Relaxed surfaces of Cu3SbSe4 (I-42m)

Miller indices refer to the conventional cell with roughly a = 5.7 Å, c = 11.2 Å. A slab's termination, or an adsorbate's site, needn't be the most stable one. Unless it was free, the lattice is the bulk crystal's, which may come from another functional.

A (102) slab (18 Cu, 6 Sb and 24 Se atoms), relaxed in r2SCAN+rVV10:
48
Lattice="5.6363 0 0 0 15.9087 0 0 0 24.4959" pbc="T T F"
Sb 0.265 3.932 7.069
Se 4.178 2.02 7.196
Se 4.192 5.861 7.22
Se 4.395 13.986 7.214
Se 4.255 9.86 7.272
Cu 5.324 0.088 7.8
Cu 5.234 7.816 7.904
Cu 5.157 11.946 7.859
Cu 3.012 13.916 9.087
Se 1.621 15.9 9.107
Cu 2.906 2.057 9.205
Cu 2.916 5.774 9.206
Se 1.385 12.134 9.233
Se 1.427 7.671 9.314
Sb 2.795 9.898 9.337
Se 1.438 3.923 9.416
Se 4.319 5.931 11.146
Cu 0.079 11.928 11.223
Se 4.144 13.755 11.225
Sb 0.046 15.864 11.208
Se 4.152 2.063 11.259
Cu 5.603 3.943 11.282
Cu 0.052 7.911 11.256
Se 4.395 9.923 11.416
Se 1.576 11.876 13.08
Cu 2.785 1.948 13.214
Se 1.334 3.827 13.237
Cu 2.87 13.888 13.24
Sb 2.865 5.936 13.288
Se 1.326 8.045 13.271
Cu 2.897 9.871 13.273
Se 1.501 15.869 13.35
Se 4.256 1.968 15.079
Sb 5.613 11.902 15.159
Se 4.245 14.129 15.182
Cu 0.097 0.116 15.29
Cu 0.088 3.834 15.291
Se 4.203 9.666 15.263
Se 4.44 5.899 15.389
Cu 0.194 7.883 15.409
Cu 2.339 9.854 16.637
Cu 2.416 13.983 16.592
Cu 2.506 5.802 16.696
Se 1.437 11.94 17.224
Se 1.373 0.03 17.276
Se 1.36 3.871 17.3
Se 1.577 7.814 17.282
Sb 3.083 1.959 17.427

A (110) slab (9 Cu, 3 Sb and 12 Se atoms), relaxed in r2SCAN+rVV10 with the first 8 atoms held:
24
Lattice="6.8839 0 0 -2.269 6.4992 0 0 0 24.3742" pbc="T T F"
Se 3.534 2.379 11.126
Cu 3.442 0 11.256
Cu -1.134 3.25 11.256
Se -1.043 5.628 11.386
Cu 0 0 13.249
Se -0.148 2.389 13.249
Sb 2.307 3.25 13.249
Se 2.31 5.852 13.249
Se 3.546 2.37 7.156
Se -1.1 5.669 7.188
Cu 3.128 0.244 7.854
Cu 5.416 3.465 7.854
Cu 2.467 3.136 9.062
Sb 6.876 0.006 9.269
Se 0.113 2.613 9.316
Se 2.185 5.531 9.316
Se -1.075 5.652 15.116
Cu -1.085 3.246 15.302
Cu 1.193 6.454 15.302
Se 3.58 2.346 15.355
Cu 1.982 3.481 16.674
Se -0.045 2.463 17.28
Se 2.274 5.73 17.28
Sb -2.099 6.378 17.414

A (112) slab (12 Cu, 4 Sb and 16 Se atoms), relaxed in r2SCAN+rVV10 with the first 16 atoms held:
32
Lattice="6.8839 0 0 0 7.971 0 0 0 24.8995" pbc="T T F"
Se 1.043 1.862 10.39
Se 4.724 3.986 10.4
Se 1.043 6.109 10.39
Se 4.573 0 10.613
Cu 2.269 0 11.26
Cu 5.711 1.993 11.26
Sb 2.269 3.986 11.26
Cu 5.711 5.978 11.26
Se 2.417 0 13.649
Se 5.619 2.123 13.639
Se 5.619 5.848 13.639
Se 2.266 3.986 13.862
Sb 6.845 0 14.51
Cu 3.403 1.993 14.51
Cu 6.845 3.986 14.51
Cu 3.403 5.978 14.51
Se 0.091 0 7.208
Se 3.356 2.094 7.178
Se 3.356 5.877 7.178
Se 6.871 3.986 7.353
Sb 4.55 0 8.006
Cu 1.089 2.034 7.982
Cu 4.63 3.986 7.975
Cu 1.089 5.937 7.982
Se 3.384 1.977 16.923
Se 6.824 3.986 16.924
Se 3.384 5.994 16.923
Cu 4.566 0 17.212
Se 6.876 0 17.233
Cu 1.099 2.022 17.222
Cu 1.099 5.949 17.222
Sb 4.525 3.986 18.134

A (111) slab (18 Cu, 6 Sb and 24 Se atoms), relaxed in r2SCAN+rVV10 with the first 19 atoms held:
48
Lattice="7.971 0 0 -3.9855 11.9121 0 0 0 25.1672" pbc="T T F"
Cu 0 6.623 10.516
Sb 3.986 6.623 10.516
Se 3.986 2.128 10.896
Se 0 2.04 11.142
Cu 1.993 3.311 11.455
Cu 5.978 3.311 11.455
Se -2.123 10.495 11.89
Se 2.123 10.495 11.89
Cu 0 0 12.393
Sb 3.986 0 12.393
Se 0 7.417 12.774
Se 3.986 7.33 13.02
Cu -1.993 8.601 13.332
Cu 1.993 8.601 13.332
Se 2.123 3.872 13.768
Se 5.848 3.872 13.768
Sb 0 5.289 14.271
Cu 3.986 5.289 14.271
Se 0 0.794 14.652
Se 0 3.23 7.186
Se 3.986 3.259 7.237
Cu 2.005 3.973 8.081
Cu 5.966 3.973 8.081
Se -1.862 11.758 8.187
Se 1.862 11.758 8.187
Cu 3.986 1.344 8.565
Sb 0 1.158 8.678
Se 3.986 8.696 9.069
Se 0 8.585 9.255
Cu -1.936 9.823 9.588
Cu 1.936 9.823 9.588
Se 1.844 5.209 10.027
Se 6.127 5.209 10.027
Se 3.986 0.818 14.887
Cu 1.963 2.035 15.303
Cu 6.008 2.035 15.303
Cu 0 10.503 15.538
Se -1.981 9.27 15.652
Se 1.981 9.27 15.652
Sb 3.986 10.811 16.428
Cu -2.005 7.11 16.51
Cu 2.005 7.11 16.51
Se 3.986 5.914 16.58
Se 0 5.962 16.844
Cu 0 3.659 17.399
Se 1.994 2.446 17.632
Se 5.977 2.446 17.632
Sb 3.986 3.942 18.329
